Relaxed crystal structures

Ca6Ga2O (P21/c), relaxed in r2SCAN:
{"group": "P2_1/c", "cell": {"a": 6.897, "b": 7.067, "c": 11.92, "beta": 125.09}, "sites": [["Ca", "4e", 0.1593, 0.0142, 0.2397], ["Ca", "4e", 0.2368, 0.7207, 0.0415], ["Ca", "4e", 0.3228, 0.1986, 0.0422], ["Ga", "4e", 0.2643, 0.0495, 0.7499], ["O", "2a", 0, 0, 0]]}

KCaAs (P4/nmm), relaxed in r2SCAN:
{"group": "P4/nmm", "origin": 2, "cell": {"a": 5.104, "c": 7.67}, "sites": [["Ca", "2a", 0.75, 0.25, 0], ["As", "2c", 0.25, 0.25, 0.1923], ["K", "2c", 0.25, 0.25, 0.624]]}

CsCa3SiAs (P4/nmm), relaxed in r2SCAN:
{"group": "P4/nmm", "origin": 2, "cell": {"a": 4.995, "c": 15.914}, "sites": [["Ca", "4f", 0.75, 0.25, 0.2316], ["Ca", "2c", 0.25, 0.25, 0.9423], ["Si", "2c", 0.25, 0.25, 0.1246], ["As", "2c", 0.25, 0.25, 0.671], ["Cs", "2c", 0.25, 0.25, 0.4316]]}

CsCaAs (P4/nmm), relaxed in r2SCAN:
{"group": "P4/nmm", "origin": 2, "cell": {"a": 5.184, "c": 8.29}, "sites": [["Ca", "2a", 0.75, 0.25, 0], ["As", "2c", 0.25, 0.25, 0.1757], ["Cs", "2c", 0.25, 0.25, 0.6272]]}

CsBaCa2SiAs (P4/nmm), relaxed in r2SCAN:
{"group": "P4/nmm", "origin": 2, "cell": {"a": 5.118, "c": 16.246}, "sites": [["Ca", "4f", 0.75, 0.25, 0.2426], ["Ba", "2c", 0.25, 0.25, 0.9334], ["Si", "2c", 0.25, 0.25, 0.1375], ["As", "2c", 0.25, 0.25, 0.6661], ["Cs", "2c", 0.25, 0.25, 0.4346]]}

Cs2Ca4SiAs2 (I4/mmm), relaxed in r2SCAN:
{"group": "I4/mmm", "cell": {"a": 5.106, "c": 24.051}, "sites": [["Si", "2a", 0, 0, 0], ["Ca", "8g", 0, 0.5, 0.0732], ["As", "4e", 0, 0, 0.3626], ["Cs", "4e", 0, 0, 0.2058]]}

Cs2Ca4SiAs2 (P-3m1), relaxed in r2SCAN:
{"group": "P-3m1", "cell": {"a": 5.067, "c": 14.899}, "sites": [["Si", "1a", 0, 0, 0], ["Ca", "2d", "1/3", "2/3", 0.0679], ["Ca", "2c", 0, 0, 0.21], ["As", "2d", "1/3", "2/3", 0.2666], ["Cs", "2d", "1/3", "2/3", 0.5983]]}

Rb2Ca8Si3As2 (R-3m), relaxed in r2SCAN:
{"group": "R-3m", "cell": {"a": 5.079, "c": 65.787}, "sites": [["Si", "3a", 0, 0, 0], ["Si", "6c", 0, 0, 0.3961], ["Ca", "6c", 0, 0, 0.349], ["Ca", "6c", 0, 0, 0.047], ["Ca", "6c", 0, 0, 0.2554], ["Ca", "6c", 0, 0, 0.4435], ["As", "6c", 0, 0, 0.2104], ["Rb", "6c", 0, 0, 0.1496]]}

CsKCa6Si2As2 (R3m), relaxed in r2SCAN:
{"group": "R3m", "cell": {"a": 5.064, "c": 54.811}, "sites": [["As", "3a", 0, 0, 0], ["As", "3a", 0, 0, 0.2203], ["Si", "3a", 0, 0, 0.7391], ["Si", "3a", 0, 0, 0.4813], ["Ca", "3a", 0, 0, 0.6825], ["Ca", "3a", 0, 0, 0.0544], ["Ca", "3a", 0, 0, 0.4251], ["Ca", "3a", 0, 0, 0.7959], ["Ca", "3a", 0, 0, 0.1666], ["Ca", "3a", 0, 0, 0.5388], ["Cs", "3a", 0, 0, 0.9242], ["K", "3a", 0, 0, 0.3055]]}

CsKCa6Si2As2 (P2/m), relaxed in r2SCAN:
{"group": "P2/m", "cell": {"a": 8.772, "b": 5.068, "c": 18.522, "beta": 98.61}, "sites": [["Cs", "2m", 0.2009, 0, 0.0593], ["K", "2n", 0.6978, 0.5, 0.0873], ["As", "2m", 0.8934, 0, 0.1691], ["As", "2n", 0.3977, 0.5, 0.1717], ["Ca", "2m", 0.5749, 0, 0.2174], ["Ca", "2n", 0.0786, 0.5, 0.215], ["Ca", "2m", 0.9464, 0, 0.3313], ["Ca", "2n", 0.4476, 0.5, 0.3331], ["Si", "2m", 0.6315, 0, 0.3876], ["Si", "2n", 0.1304, 0.5, 0.3863], ["Ca", "2m", 0.315, 0, 0.4438], ["Ca", "2n", 0.8161, 0.5, 0.4442]]}

CsNaCa6Si2As2 (P2/m), relaxed in r2SCAN:
{"group": "P2/m", "cell": {"a": 8.689, "b": 5.033, "c": 18.445, "beta": 96.25}, "sites": [["Cs", "2m", 0.241, 0, 0.045], ["Na", "2n", 0.7442, 0.5, 0.1294], ["As", "2m", 0.9165, 0, 0.1671], ["As", "2n", 0.4298, 0.5, 0.1716], ["Ca", "2m", 0.5889, 0, 0.217], ["Ca", "2n", 0.1106, 0.5, 0.2118], ["Ca", "2m", 0.9585, 0, 0.3292], ["Ca", "2n", 0.4635, 0.5, 0.3338], ["Si", "2m", 0.6412, 0, 0.3881], ["Si", "2n", 0.1393, 0.5, 0.3847], ["Ca", "2m", 0.3187, 0, 0.4434], ["Ca", "2n", 0.8216, 0.5, 0.4446]]}

CsKCa6Ge2As2 (P2/m), relaxed in r2SCAN:
{"group": "P2/m", "cell": {"a": 8.78, "b": 5.073, "c": 18.516, "beta": 98.61}, "sites": [["Cs", "2m", 0.2011, 0, 0.0589], ["K", "2n", 0.6977, 0.5, 0.0868], ["As", "2m", 0.8933, 0, 0.1685], ["As", "2n", 0.3978, 0.5, 0.1711], ["Ca", "2m", 0.5748, 0, 0.2168], ["Ca", "2n", 0.0785, 0.5, 0.2144], ["Ca", "2m", 0.9463, 0, 0.3308], ["Ca", "2n", 0.4476, 0.5, 0.3325], ["Ge", "2m", 0.6314, 0, 0.3874], ["Ge", "2n", 0.1304, 0.5, 0.3861], ["Ca", "2m", 0.315, 0, 0.4436], ["Ca", "2n", 0.8161, 0.5, 0.444]]}

CsNaCa4SiAs2 (P2/m), relaxed in r2SCAN:
{"group": "P2/m", "cell": {"a": 8.658, "b": 5.02, "c": 14.246, "beta": 93.63}, "sites": [["Cs", "2m", 0.7748, 0, 0.0581], ["Na", "2n", 0.3021, 0.5, 0.1667], ["As", "2m", 0.1428, 0, 0.2165], ["As", "2n", 0.6326, 0.5, 0.2212], ["Ca", "2m", 0.4891, 0, 0.2808], ["Ca", "2n", 0.9663, 0.5, 0.2741], ["Ca", "2m", 0.159, 0, 0.4258], ["Ca", "2n", 0.6592, 0.5, 0.4304], ["Si", "1g", 0.5, 0, 0.5], ["Si", "1f", 0, 0.5, 0.5]]}

CsNaCa6Ge2As2 (P2/m), relaxed in r2SCAN:
{"group": "P2/m", "cell": {"a": 8.696, "b": 5.037, "c": 18.461, "beta": 96.24}, "sites": [["Cs", "2m", 0.2411, 0, 0.0449], ["Na", "2n", 0.7444, 0.5, 0.1295], ["As", "2m", 0.9165, 0, 0.167], ["As", "2n", 0.4299, 0.5, 0.1714], ["Ca", "2m", 0.5888, 0, 0.2167], ["Ca", "2n", 0.1108, 0.5, 0.2115], ["Ca", "2m", 0.9585, 0, 0.3289], ["Ca", "2n", 0.4635, 0.5, 0.3335], ["Ge", "2m", 0.6412, 0, 0.388], ["Ge", "2n", 0.1393, 0.5, 0.3845], ["Ca", "2m", 0.3187, 0, 0.4434], ["Ca", "2n", 0.8216, 0.5, 0.4445]]}

CsCa3SiAs (P4/nmm), relaxed in r2SCAN:
{"group": "P4/nmm", "origin": 2, "cell": {"a": 5.094, "c": 15.615}, "sites": [["Ca", "2a", 0.75, 0.25, 0], ["Ca", "4f", 0.75, 0.25, 0.2274], ["Si", "2c", 0.25, 0.25, 0.1146], ["As", "2c", 0.25, 0.25, 0.6736], ["Cs", "2c", 0.25, 0.25, 0.4317]]}

CsCa3SiAs (P-421m), relaxed in r2SCAN:
{"group": "P-42_1m", "cell": {"a": 7.254, "c": 15.402}, "sites": [["Cs", "4e", 0.2303, 0.7303, 0.0682], ["Ca", "2c", 0, 0.5, 0.2887], ["Ca", "2c", 0, 0.5, 0.7499], ["Ca", "4d", 0, 0, 0.2716], ["Ca", "4e", 0.1825, 0.6825, 0.5526], ["Si", "4e", 0.2732, 0.7732, 0.3734], ["As", "4e", 0.261, 0.761, 0.8243]]}
